Relaxed surfaces of Ti5Hg2C3 (R-3m)

Miller indices refer to the conventional cell with roughly a = 3.1 Å, c = 49.8 Å. A slab's termination, or an adsorbate's site, needn't be the most stable one. Unless it was free, the lattice is the bulk crystal's, which may come from another functional.

A (10-14) slab (12 C, 8 Hg and 20 Ti atoms), relaxed in r2SCAN:
40
Lattice="3.1067 0 0 0 16.8975 0 0 0 27.0892" pbc="T T F"
Ti 0 0.909 7.639
C 1.553 16.863 8.441
Hg 0 3.608 8.465
Ti 1.553 5.944 9.152
C 0 7.241 9.573
Ti 0 15.912 9.734
Ti 1.553 1.453 10.04
Ti 1.553 8.503 10.246
Hg 0 10.965 10.464
C 1.553 14.77 10.689
C 0 0.578 11.134
Hg 1.553 4.059 11.322
Ti 0 6.551 11.645
Ti 0 13.904 11.732
C 1.553 7.871 12.245
Ti 1.553 16.385 12.251
Ti 0 1.951 12.693
Ti 0 9.155 12.875
Hg 1.553 11.686 13.093
C 0 15.247 13.336
C 1.553 1.079 13.753
Hg 0 4.64 13.996
Ti 1.553 7.171 14.214
Ti 1.553 14.375 14.396
C 0 8.455 14.844
Ti 0 16.839 14.838
Ti 1.553 2.422 15.357
Ti 1.553 9.775 15.444
Hg 0 12.267 15.767
C 1.553 15.749 15.956
C 0 1.557 16.4
Hg 1.553 5.361 16.626
Ti 0 7.823 16.843
Ti 0 14.873 17.049
Ti 1.553 0.415 17.355
C 1.553 9.086 17.516
Ti 0 10.383 17.937
Hg 1.553 12.718 18.624
C 0 16.361 18.648
Ti 1.553 15.418 19.45

A (01-15) slab (12 C, 8 Hg and 20 Ti atoms), relaxed in r2SCAN with the first 19 atoms held:
40
Lattice="3.1067 0 0 1.5533 17.1104 0 0 0 26.3027" pbc="T T F"
Ti 1.553 8.351 11.163
Ti 1.553 15.7 11.301
Ti 3.107 5.939 11.438
C 3.107 14.215 11.827
Ti 1.553 12.966 12.417
Hg 3.107 3.164 12.543
C 1.553 6.792 12.599
Hg 3.107 10.421 12.655
Ti 1.553 0.619 12.781
C 1.553 16.48 13.371
Ti 3.107 7.646 13.76
Ti 3.107 14.995 13.897
Ti 1.553 5.234 14.034
C 1.553 13.51 14.423
Ti 3.107 12.261 15.013
Hg 1.553 2.459 15.139
C 3.107 6.087 15.195
Hg 1.553 9.716 15.251
Ti 1.553 17.024 15.377
Hg 3.107 4.629 7.183
Ti 1.553 2.029 7.767
C 3.107 0.8 8.156
Ti 3.107 16.45 8.832
Ti 1.553 6.575 8.978
C 1.553 14.971 9.191
Ti 3.107 13.76 9.775
C 3.107 7.493 9.945
Hg 1.553 3.878 9.963
Hg 1.553 11.265 9.984
Ti 3.107 1.35 10.232
C 1.553 0.071 10.787
C 3.107 15.784 15.986
Ti 1.553 6.968 16.347
Ti 1.553 14.311 16.365
Ti 3.107 4.552 16.585
C 3.107 12.856 17.058
Ti 1.553 11.615 17.485
C 1.553 5.338 17.831
Hg 3.107 9.141 17.985
Ti 3.107 6.345 18.656

A (0 2 -2 13) slab (27 C, 18 Hg and 45 Ti atoms), relaxed in r2SCAN with the first 36 atoms held:
90
Lattice="3.1067 0 0 1.5533 35.0222 0 0 0 27.6624" pbc="T T F"
Ti 3.107 5.528 11.528
C 1.553 24.251 11.48
C 3.107 16.792 11.7
Hg 3.107 27.866 11.805
Ti 1.553 30.421 11.756
Ti 1.553 15.272 12.115
Hg 3.107 2.678 12.424
Ti 1.553 0.123 12.473
C 3.107 13.752 12.529
C 1.553 6.293 12.749
Ti 3.107 25.016 12.701
Ti 1.553 22.591 12.796
Ti 1.553 12.462 13.025
C 1.553 33.855 12.969
Hg 3.107 9.907 13.074
Ti 3.107 32.335 13.383
Ti 3.107 17.186 13.741
Hg 1.553 19.742 13.693
C 1.553 30.816 13.798
Ti 3.107 7.057 13.97
C 3.107 23.356 14.017
Ti 1.553 4.632 14.065
C 1.553 15.896 14.237
Hg 1.553 26.97 14.342
Ti 3.107 29.526 14.293
Ti 3.107 14.376 14.652
Hg 1.553 1.783 14.961
Ti 1.553 34.249 15.01
C 1.553 12.857 15.066
Ti 1.553 24.121 15.238
C 3.107 5.397 15.286
Ti 3.107 21.695 15.333
C 3.107 32.959 15.506
Hg 1.553 9.011 15.611
Ti 3.107 11.567 15.562
Ti 1.553 31.44 15.92
Hg 3.107 4.509 7.146
Ti 1.553 1.895 7.581
C 3.107 0.64 7.873
Ti 1.553 24.208 7.981
Hg 1.553 21.416 8.478
Ti 3.107 34.161 8.45
C 1.553 32.658 8.69
Ti 3.107 18.943 8.807
C 3.107 25.135 8.879
Ti 1.553 6.294 9.094
C 1.553 17.675 9.141
Hg 1.553 28.895 9.203
Ti 3.107 31.412 9.176
Ti 3.107 16.186 9.703
Hg 1.553 3.569 9.901
Ti 3.107 1.037 9.993
C 1.553 14.684 9.96
C 3.107 7.154 10.116
Ti 1.553 25.879 10.153
Ti 3.107 23.446 10.275
Hg 1.553 10.922 10.484
Ti 3.107 13.434 10.457
C 3.107 34.742 10.451
Ti 1.553 33.241 10.864
Ti 1.553 18.105 11.236
Hg 3.107 20.652 11.162
C 3.107 31.695 11.239
Ti 1.553 7.921 11.375
Ti 1.553 16.261 16.277
C 3.107 29.928 16.324
Hg 3.107 18.794 16.373
Ti 1.553 6.208 16.488
C 1.553 22.483 16.525
Ti 3.107 3.777 16.63
C 3.107 14.988 16.796
Ti 1.553 28.613 16.79
Hg 3.107 26.064 16.87
Ti 1.553 13.501 17.064
Hg 3.107 0.763 17.558
C 3.107 12.004 17.644
Ti 3.107 33.276 17.577
Ti 1.553 20.847 17.813
Ti 3.107 23.266 17.76
C 1.553 4.531 17.896
Ti 1.553 10.738 17.982
C 1.553 32.032 18.075
Hg 3.107 8.257 18.284
Ti 3.107 30.525 18.323
Ti 3.107 5.458 18.788
C 1.553 29.035 18.896
C 3.107 21.536 19.122
Ti 3.107 27.766 19.221
Hg 1.553 25.281 19.562
Ti 1.553 22.468 20.025

A (10-11) slab (12 C, 8 Hg and 20 Ti atoms), relaxed in r2SCAN with the first 18 atoms held:
40
Lattice="3.1067 0 0 -1.5533 16.5367 0 0 0 27.6213" pbc="T T F"
Ti 1.553 9.516 11.446
Hg 1.553 4.879 11.698
Ti 1.553 0.146 11.955
Hg 0 11.95 12.212
Ti 0 7.313 12.464
Ti 0 2.537 12.723
C 1.553 15.438 12.92
C 1.553 8.487 13.298
C 1.553 1.536 13.676
Ti 0 14.437 13.873
Ti 0 9.662 14.132
Hg 0 5.025 14.384
Ti 0 0.292 14.641
Hg 1.553 12.095 14.898
Ti 1.553 7.459 15.15
Ti 1.553 2.683 15.41
C 0 15.584 15.607
C 0 8.633 15.985
Ti 0 2.241 7.653
C 1.553 1.16 8.277
Hg 0 4.867 8.87
Ti 0 0.023 9.417
Ti 1.553 7.147 9.914
Ti 1.553 2.42 10.06
C 0 15.279 10.23
C 0 8.36 10.551
C 0 1.381 11.009
Ti 1.553 14.306 11.186
C 0 1.679 16.369
Ti 1.553 14.571 16.541
Ti 1.553 9.844 16.783
Ti 1.553 0.412 17.192
Hg 1.553 5.338 17.181
Hg 0 12.28 17.568
Ti 0 7.738 17.887
C 1.553 15.776 18.317
C 1.553 8.885 18.751
Ti 0 14.741 19.083
Ti 0 10.101 19.336
Hg 1.553 12.494 20.469

A (1 0 -1 37) slab (27 C, 18 Hg and 45 Ti atoms), relaxed in r2SCAN with the first 54 atoms held:
90
Lattice="3.1067 0 0 -1.5533 37.0638 0 0 0 30.1369" pbc="T T F"
C 1.553 16.545 11.809
C 0 1.4 12.048
Hg 0 9.39 12.096
Ti 0 25.393 12.145
C 0 23.319 12.287
Ti 0 5.114 12.636
Ti 0 21.136 12.647
Ti 1.553 0.095 12.658
C 0 18.953 13.007
Ti 0 16.879 13.149
C 1.553 3.809 13.246
Hg 0 32.883 13.198
Hg 1.553 11.798 13.295
Ti 1.553 27.802 13.343
C 1.553 25.728 13.485
Ti 1.553 7.523 13.835
Ti 1.553 23.545 13.846
Ti 0 2.503 13.856
C 1.553 21.362 14.206
Ti 1.553 19.288 14.348
C 0 6.217 14.445
Hg 1.553 35.291 14.397
Hg 0 14.207 14.493
Ti 0 30.21 14.542
C 0 28.136 14.684
Ti 0 9.931 15.034
Ti 0 25.954 15.044
Ti 1.553 4.912 15.055
C 0 23.771 15.405
Ti 0 21.697 15.547
Hg 1.553 0.636 15.595
C 1.553 8.626 15.644
Hg 1.553 16.616 15.692
Ti 1.553 32.619 15.74
C 1.553 30.545 15.883
Ti 1.553 12.34 16.232
Ti 1.553 28.362 16.243
Ti 0 7.321 16.254
C 1.553 26.179 16.603
Ti 1.553 24.105 16.745
Hg 0 3.045 16.794
C 0 11.035 16.842
Hg 0 19.024 16.891
Ti 0 35.028 16.939
C 0 32.954 17.081
Ti 0 14.749 17.431
Ti 0 30.771 17.442
Ti 1.553 9.729 17.452
C 0 28.588 17.802
Ti 0 26.514 17.944
Hg 1.553 5.454 17.992
C 1.553 13.443 18.041
Hg 1.553 21.433 18.089
C 1.553 35.362 18.28
Ti 0 16.009 7.544
Hg 1.553 1.946 8.566
Ti 1.553 18.181 8.554
C 1.553 16.046 8.789
Hg 0 4.518 9.737
Ti 0 20.583 9.759
C 0 18.555 9.907
Ti 0 0.22 10.294
Ti 0 16.487 10.331
C 0 35.974 10.837
Hg 1.553 6.949 10.927
Ti 1.553 22.995 10.985
C 1.553 20.941 11.066
Ti 1.553 2.69 11.456
Ti 1.553 18.764 11.459
Ti 1.553 34.833 11.596
Ti 0 12.142 18.632
Ti 1.553 17.136 18.59
Ti 1.553 33.144 18.631
C 1.553 30.968 19.019
Ti 1.553 28.915 19.104
Hg 0 7.896 19.158
C 0 15.838 19.226
Ti 0 19.474 19.686
Ti 1.553 14.556 19.833
Ti 0 35.419 19.754
C 0 33.351 20.182
Ti 0 31.321 20.324
Hg 1.553 10.322 20.361
C 1.553 18.333 20.428
Ti 0 17.022 20.971
C 1.553 35.862 21.298
Ti 1.553 33.728 21.532
Hg 0 12.741 21.553
Ti 0 35.902 22.542
Hg 1.553 15.314 22.715

A (0 1 -1 26) slab (21 C, 14 Hg and 35 Ti atoms), relaxed in r2SCAN with the first 36 atoms held:
70
Lattice="3.1067 0 0 0 28.5719 0 0 0 28.8136" pbc="T T F"
C 1.553 8.096 11.877
Ti 1.553 1.6 12.015
Hg 0 13.746 12.097
Hg 1.553 25.861 12.134
Ti 0 9.435 12.216
C 0 2.939 12.354
Ti 0 20.821 12.777
Ti 1.553 4.42 12.893
C 0 18.706 12.893
Ti 0 16.59 13.009
C 0 5.9 13.431
Ti 0 27.976 13.57
Hg 1.553 11.55 13.651
Hg 0 23.665 13.689
Ti 1.553 7.239 13.771
C 1.553 0.744 13.909
Ti 1.553 18.625 14.331
Ti 0 2.224 14.448
C 1.553 16.51 14.448
Ti 1.553 14.394 14.564
C 1.553 3.704 14.986
Ti 1.553 25.78 15.124
Hg 0 9.355 15.206
Hg 1.553 21.47 15.244
Ti 0 5.044 15.326
C 0 27.12 15.464
Ti 0 16.43 15.886
Ti 1.553 0.028 16.003
C 0 14.314 16.003
Ti 0 12.199 16.119
C 0 1.509 16.541
Ti 0 23.585 16.679
Hg 1.553 7.159 16.761
Hg 0 19.274 16.799
Ti 1.553 2.848 16.881
C 1.553 24.924 17.019
Ti 0 8.261 7.404
C 1.553 9.542 7.685
Ti 0 10.943 8.358
C 1.553 12.479 8.739
Ti 1.553 6.031 8.923
Hg 0 18.247 9.116
C 0 7.327 9.241
Ti 0 13.707 9.189
Ti 1.553 8.815 9.82
Ti 0 21.031 9.997
C 0 10.282 10.33
Hg 1.553 15.928 10.415
Ti 0 3.803 10.486
Ti 1.553 11.616 10.706
C 1.553 5.12 10.766
Ti 0 6.629 11.344
Ti 1.553 22.959 11.291
C 1.553 20.901 11.37
Ti 1.553 18.792 11.477
Ti 1.553 14.216 17.437
Ti 0 26.447 17.44
Ti 1.553 10.015 17.647
C 1.553 12.11 17.556
C 1.553 27.866 18.117
Hg 0 4.825 18.347
Hg 1.553 17.039 18.334
Ti 0 0.586 18.384
Ti 0 12.031 18.979
C 0 9.894 19.11
Ti 0 7.727 19.373
Hg 0 14.878 19.867
C 1.553 7.958 20.53
Ti 1.553 9.853 20.49
Hg 1.553 12.611 21.349

A (0 1 -1 11) slab (30 C, 20 Hg and 50 Ti atoms), relaxed in r2SCAN:
100
Lattice="6.2134 0 0 1.5533 19.2348 0 0 0 26.2483" pbc="T T F"
C 4.66 1.874 7.585
Hg 3.069 5.672 8.308
Hg 6.253 5.672 8.306
Ti 1.556 0.109 8.416
Ti 4.658 0.087 8.4
C 3.106 12.574 8.447
C 6.211 12.574 8.45
Ti 1.55 13.875 8.376
Ti 4.661 13.874 8.372
Hg 3.105 16.431 8.463
Hg 6.21 16.393 8.476
C 3.106 9.486 8.623
C 6.212 9.486 8.624
Ti 3.145 2.503 8.656
Ti 6.173 2.504 8.658
Ti 1.553 11.005 8.703
Ti 4.659 11.001 8.702
Ti 1.553 8.17 8.829
Ti 4.659 8.155 8.833
C 3.106 0.655 9.647
C 6.214 0.653 9.644
Hg 1.554 4.155 10.601
Hg 4.66 4.159 10.591
Ti 3.105 12.551 10.597
Ti 6.213 12.551 10.6
Ti 1.564 17.977 10.605
Ti 4.649 17.979 10.608
C 1.552 11.169 10.785
C 4.659 11.17 10.785
C 1.553 8.03 10.903
C 4.66 8.03 10.905
Ti 3.107 9.616 10.872
Ti 6.212 9.616 10.872
Ti 4.66 1.116 11.034
Ti 1.553 1.153 10.999
Hg 1.554 15.058 10.982
Hg 4.657 15.06 10.981
Ti 3.107 6.679 11.132
Ti 6.212 6.679 11.132
C 3.107 18.488 11.959
C 6.213 18.476 11.96
Hg 3.11 2.749 12.921
Hg 6.211 2.752 12.918
Ti 1.553 11.142 12.858
Ti 4.659 11.143 12.86
Ti 3.105 16.62 12.949
Ti 6.215 16.612 12.955
Ti 1.553 8.196 13.123
Ti 4.66 8.196 13.125
C 3.106 9.766 13.065
C 6.213 9.766 13.065
C 3.107 6.626 13.183
C 6.214 6.626 13.183
Hg 3.104 13.643 13.327
Hg 6.216 13.64 13.331
Ti 1.551 19.014 13.293
Ti 4.661 19.006 13.3
Ti 1.554 5.249 13.388
Ti 4.66 5.249 13.39
C 4.66 17.138 14.289
C 1.554 17.15 14.288
Ti 3.106 9.712 15.116
Ti 6.214 9.713 15.116
Ti 4.66 15.239 15.249
Ti 1.554 15.276 15.214
Hg 1.556 1.332 15.267
Hg 4.659 1.333 15.266
C 1.554 8.362 15.343
C 4.66 8.362 15.345
Ti 3.107 6.776 15.377
Ti 6.215 6.776 15.377
C 1.554 5.222 15.463
C 4.661 5.223 15.463
Ti 6.214 3.841 15.648
Hg 4.66 12.237 15.647
Ti 3.118 17.648 15.64
Ti 6.202 17.649 15.643
Ti 3.108 3.841 15.652
Hg 1.554 12.232 15.658
C 3.107 15.737 16.601
C 6.212 15.738 16.604
Ti 1.554 8.237 17.415
Ti 4.661 8.222 17.42
Ti 1.555 5.39 17.547
Ti 4.661 5.387 17.545
C 3.107 6.906 17.625
C 6.215 6.906 17.625
Ti 3.069 13.888 17.592
Ti 6.254 13.888 17.59
Hg 0.004 -0.001 17.773
C 3.108 3.818 17.801
C 6.215 3.818 17.798
Ti 1.555 16.304 17.848
Ti 4.657 16.282 17.832
Hg 4.661 19.195 17.785
Ti 1.552 2.518 17.876
Ti 4.664 2.516 17.873
Hg 3.145 10.72 17.941
Hg 6.173 10.719 17.942
C 1.553 14.517 18.664

A (0 1 -1 23) slab (21 C, 14 Hg and 35 Ti atoms), relaxed in r2SCAN with the first 24 atoms held:
70
Lattice="3.1067 0 0 1.5533 26.4221 0 0 0 26.3398" pbc="T T F"
C 1.553 21.93 11.103
Hg 3.107 16.276 11.216
Ti 3.107 23.439 11.553
Hg 1.553 4.18 11.891
C 1.553 24.949 12.004
Ti 1.553 11.283 12.154
Ti 3.107 26.306 12.264
C 1.553 9.178 12.394
Ti 1.553 18.472 12.524
Ti 1.553 7.073 12.635
C 3.107 19.829 12.784
Hg 1.553 14.176 12.897
Ti 1.553 21.339 13.235
Hg 3.107 2.08 13.572
C 3.107 22.848 13.685
Ti 3.107 9.183 13.835
Ti 1.553 24.205 13.946
C 3.107 7.078 14.076
Ti 3.107 16.372 14.205
Ti 3.107 4.973 14.316
C 1.553 17.729 14.466
Hg 3.107 12.075 14.579
Ti 3.107 19.238 14.916
Hg 3.107 26.401 15.254
C 3.107 15.193 7.477
Ti 3.107 24.83 7.534
Ti 3.107 13.309 7.632
C 1.553 26.135 7.73
Hg 3.107 20.737 7.854
Ti 1.553 1.156 8.318
C 3.107 2.712 8.607
Hg 1.553 8.514 8.598
Ti 1.553 15.532 8.599
Ti 1.553 3.966 8.994
C 1.553 13.365 9.006
Ti 1.553 22.724 9.187
Ti 1.553 11.268 9.315
C 3.107 24.043 9.433
Hg 1.553 18.419 9.5
Ti 1.553 25.545 9.909
Hg 3.107 6.267 10.094
C 1.553 0.616 10.329
Ti 3.107 13.378 10.488
Ti 3.107 1.972 10.624
C 3.107 11.281 10.713
Ti 3.107 20.568 10.862
Ti 3.107 9.167 10.973
C 1.553 20.754 15.395
Ti 1.553 7.088 15.493
Ti 3.107 22.119 15.618
C 1.553 4.973 15.767
Ti 1.553 14.281 15.845
Ti 1.553 2.851 15.964
C 3.107 15.637 16.14
Hg 1.553 9.994 16.382
Ti 1.553 17.128 16.562
C 3.107 18.63 17.039
Hg 1.553 24.244 17.058
Ti 3.107 4.926 17.177
Ti 1.553 19.947 17.294
C 3.107 2.855 17.376
Ti 3.107 12.286 17.483
Ti 3.107 0.81 17.601
Hg 3.107 7.737 17.855
C 1.553 13.54 17.865
Ti 3.107 15.096 18.15
Hg 3.107 21.921 18.641
C 1.553 16.537 18.742
Ti 1.553 2.772 18.757
Ti 3.107 17.842 18.938

A (1 0 -1 40) slab (30 C, 20 Hg and 50 Ti atoms), relaxed in r2SCAN with the first 61 atoms held:
100
Lattice="3.1067 0 0 0 39.4907 0 0 0 30.1502" pbc="T T F"
Ti 1.553 1.867 11.832
C 1.553 15.711 11.783
Ti 0 24.566 11.85
Ti 1.553 13.642 11.988
Ti 0 36.341 12.006
C 0 22.497 12.055
Hg 0 8.568 12.287
C 0 0.581 12.481
Ti 0 20.326 12.481
Hg 0 32.084 12.675
C 0 18.155 12.908
Ti 0 4.311 12.957
Ti 1.553 27.01 12.975
Ti 0 16.086 13.113
Ti 1.553 38.785 13.131
C 1.553 24.941 13.18
Hg 1.553 11.012 13.412
C 1.553 3.025 13.606
Ti 1.553 22.77 13.606
Hg 1.553 34.528 13.8
C 1.553 20.599 14.033
Ti 1.553 6.755 14.082
Ti 0 29.454 14.1
Ti 1.553 18.53 14.238
Ti 0 1.738 14.256
C 0 27.385 14.305
Hg 0 13.456 14.537
C 0 5.469 14.731
Ti 0 25.214 14.731
Hg 0 36.972 14.925
Ti 0 9.199 15.207
C 0 23.043 15.158
Ti 1.553 31.898 15.225
Ti 1.553 4.182 15.381
Ti 0 20.974 15.363
C 1.553 29.829 15.43
Hg 1.553 15.9 15.662
C 1.553 7.913 15.856
Ti 1.553 27.658 15.856
Hg 1.553 39.416 16.05
Ti 1.553 11.643 16.332
C 1.553 25.487 16.283
Ti 0 34.342 16.35
Ti 0 6.626 16.506
Ti 1.553 23.418 16.488
C 0 32.273 16.555
Hg 0 18.344 16.787
C 0 10.357 16.981
Ti 0 30.102 16.981
Hg 0 2.369 17.175
C 0 27.931 17.408
Ti 0 14.087 17.457
Ti 1.553 36.786 17.475
Ti 1.553 9.07 17.631
Ti 0 25.862 17.613
C 1.553 34.717 17.68
Hg 1.553 20.788 17.912
C 1.553 12.801 18.106
Ti 1.553 32.546 18.106
Hg 1.553 4.813 18.3
C 1.553 30.375 18.533
Ti 0 15.168 7.368
Hg 0 38.062 7.859
Ti 1.553 17.266 8.469
C 1.553 15.186 8.646
Hg 1.553 1.17 8.938
Ti 1.553 13.078 9.216
C 1.553 11.143 9.483
Ti 0 19.682 9.635
Ti 1.553 36.396 9.64
C 0 17.668 9.798
Hg 0 3.615 10.055
Ti 0 15.475 10.235
C 0 35.099 10.215
Ti 0 11.093 10.627
C 0 13.271 10.63
Ti 0 38.903 10.723
Ti 1.553 22.125 10.76
C 1.553 20.071 10.916
Ti 1.553 33.986 11.005
Hg 1.553 6.08 11.192
Ti 1.553 17.867 11.361
C 1.553 37.638 11.358
Ti 1.553 16.509 18.553
C 0 36.864 18.641
Ti 0 11.517 18.742
Ti 1.553 28.329 18.7
Ti 0 34.97 19.103
C 0 15.234 19.228
Hg 0 7.293 19.392
Ti 0 18.88 19.565
C 0 32.841 19.685
Ti 1.553 13.97 19.867
Ti 0 30.756 19.855
C 1.553 17.763 20.348
Hg 1.553 9.754 20.523
Ti 0 16.473 20.936
Ti 1.553 32.916 20.95
Hg 0 12.201 21.636
Hg 1.553 14.807 22.721

A (0 1 -1 23) slab (21 C, 14 Hg and 35 Ti atoms), relaxed in r2SCAN with the first 32 atoms held:
70
Lattice="3.1067 0 0 1.5533 26.4221 0 0 0 28.5243" pbc="T T F"
Hg 3.107 14.682 11.761
C 1.553 9.028 11.874
Ti 3.107 21.785 12.024
Ti 3.107 10.385 12.134
C 3.107 19.68 12.264
Ti 1.553 2.552 12.394
Ti 3.107 17.575 12.505
C 3.107 3.909 12.654
Hg 3.107 24.678 12.767
Ti 1.553 5.418 13.105
Hg 1.553 12.581 13.443
C 3.107 6.928 13.555
Ti 1.553 19.684 13.705
Ti 1.553 8.285 13.816
C 1.553 17.579 13.946
Ti 3.107 0.452 14.076
Ti 1.553 15.474 14.186
C 1.553 1.809 14.336
Hg 1.553 22.577 14.449
Ti 3.107 3.318 14.786
Hg 3.107 10.481 15.124
C 1.553 4.828 15.237
Ti 3.107 17.584 15.386
Ti 3.107 6.185 15.497
C 3.107 15.479 15.627
Ti 3.107 24.773 15.757
Ti 3.107 13.374 15.868
C 1.553 26.13 16.017
Hg 3.107 20.477 16.13
Ti 1.553 1.218 16.468
Hg 1.553 8.381 16.805
C 3.107 2.727 16.918
Ti 3.107 8.933 7.401
C 1.553 10.228 7.606
Ti 3.107 11.666 8.197
C 1.553 13.22 8.49
Hg 3.107 19.025 8.516
Ti 3.107 14.475 8.862
Ti 1.553 6.793 9.042
Ti 3.107 21.856 9.233
C 3.107 8.104 9.289
Ti 1.553 9.625 9.78
Hg 1.553 16.775 9.943
C 3.107 11.119 10.203
Ti 1.553 23.86 10.418
Ti 1.553 12.474 10.501
C 1.553 21.799 10.606
Ti 3.107 4.64 10.739
Ti 1.553 19.694 10.842
Hg 3.107 0.512 10.937
C 1.553 5.979 10.932
Ti 3.107 7.527 11.427
Ti 1.553 15.476 17.066
Ti 1.553 4.059 17.158
C 1.553 13.377 17.305
Ti 1.553 22.782 17.364
Ti 1.553 11.291 17.522
Hg 1.553 18.383 17.771
C 3.107 24.033 17.76
Ti 1.553 25.599 18.041
Hg 3.107 6.126 18.511
C 1.553 0.63 18.626
Ti 3.107 13.384 18.731
Ti 3.107 1.935 18.817
C 3.107 11.256 18.989
Ti 3.107 9.112 19.372
Hg 3.107 16.278 19.453
Ti 1.553 11.295 20.368
C 1.553 9.405 20.515
Hg 1.553 14.103 21.066

A (0 1 -1 11) slab (15 C, 10 Hg and 25 Ti atoms), relaxed in r2SCAN with the first 20 atoms held:
50
Lattice="3.1067 0 0 1.5533 19.2348 0 0 0 26.7781" pbc="T T F"
C 3.107 15.743 11.151
Ti 1.553 8.37 11.969
Ti 3.107 13.855 12.112
C 3.107 7.008 12.2
Hg 1.553 19.222 12.184
Ti 1.553 5.436 12.306
C 3.107 3.864 12.411
Hg 3.107 10.885 12.427
Ti 1.553 16.251 12.499
Ti 1.553 2.502 12.642
C 1.553 14.364 13.461
Ti 3.107 6.99 14.279
Ti 1.553 12.476 14.422
C 1.553 5.628 14.51
Hg 3.107 17.842 14.494
Ti 3.107 4.056 14.615
C 1.553 2.485 14.721
Hg 1.553 9.505 14.737
Ti 3.107 14.872 14.809
Ti 3.107 1.122 14.952
C 3.107 9.729 7.544
Ti 1.553 11.043 7.481
Hg 3.107 13.545 7.637
Ti 3.107 16.386 7.71
C 3.107 6.614 7.783
Ti 1.553 8.179 7.827
Ti 1.553 5.326 8.056
C 1.553 17.12 8.773
Ti 3.107 9.758 9.698
Hg 1.553 1.524 9.798
Ti 1.553 15.189 9.808
C 1.553 8.379 9.903
Ti 3.107 6.832 10.023
C 1.553 5.258 10.106
Hg 1.553 12.274 10.123
Ti 3.107 17.603 10.167
Ti 3.107 3.922 10.343
C 3.107 12.988 15.744
Ti 1.553 5.536 16.6
Ti 3.107 11.127 16.733
Ti 1.553 2.701 16.803
C 3.107 4.219 16.85
Hg 1.553 16.552 16.858
C 3.107 1.124 17.084
Hg 3.107 7.992 17.085
Ti 1.553 13.54 17.089
Ti 3.107 19.057 17.164
C 1.553 11.595 18.12
Hg 3.107 15.108 19.046
Ti 3.107 12.309 19.195

A (0 1 -1 26) slab (21 C, 14 Hg and 35 Ti atoms), relaxed in r2SCAN with the first 43 atoms held:
70
Lattice="3.1067 0 0 0 28.5719 0 0 0 30.3685" pbc="T T F"
Ti 0 12.578 11.933
Hg 1.553 24.724 12.015
Hg 0 8.267 12.052
C 1.553 13.918 12.272
Ti 1.553 3.227 12.695
C 1.553 1.112 12.811
Ti 0 15.398 12.811
Ti 1.553 27.568 12.927
C 1.553 16.878 13.349
Ti 1.553 10.383 13.488
Hg 1.553 6.072 13.607
Hg 0 22.529 13.57
Ti 0 18.218 13.689
C 0 11.722 13.827
Ti 0 1.032 14.25
Ti 1.553 13.202 14.366
C 0 27.488 14.366
Ti 0 25.373 14.482
C 0 14.683 14.904
Ti 0 8.187 15.042
Hg 1.553 20.333 15.124
Hg 0 3.876 15.162
Ti 1.553 16.022 15.244
C 1.553 9.526 15.382
Ti 1.553 27.408 15.804
Ti 0 11.007 15.921
C 1.553 25.293 15.921
Ti 1.553 23.177 16.037
C 1.553 12.487 16.459
Ti 1.553 5.991 16.597
Hg 1.553 1.68 16.717
Hg 0 18.137 16.679
Ti 0 13.826 16.799
C 0 7.331 16.937
Ti 0 25.212 17.359
Ti 1.553 8.811 17.476
C 0 23.097 17.476
Ti 0 20.981 17.592
C 0 10.291 18.014
Ti 0 3.796 18.152
Hg 0 28.057 18.272
Ti 1.553 11.631 18.354
C 1.553 5.135 18.492
Hg 0 2.907 7.47
Ti 0 5.671 8.378
Hg 1.553 0.608 8.94
Ti 1.553 7.597 9.662
Ti 1.553 3.459 9.827
C 1.553 5.547 9.754
Hg 1.553 10.557 10.441
Hg 0 26.97 10.482
Ti 0 5.445 11.169
C 0 3.317 11.255
Ti 0 1.211 11.372
C 1.553 21.147 18.767
Ti 1.553 23.054 18.856
Ti 0 6.601 19.022
C 1.553 8.11 19.601
Ti 1.553 1.612 19.653
Ti 0 9.427 19.884
Hg 1.553 25.804 19.949
C 0 2.947 20.035
Ti 1.553 4.412 20.546
C 0 5.901 21.13
Ti 0 28.086 21.156
Ti 1.553 7.197 21.446
C 1.553 0.74 21.612
Ti 0 2.278 22.004
C 1.553 3.679 22.678
Ti 0 4.958 22.963
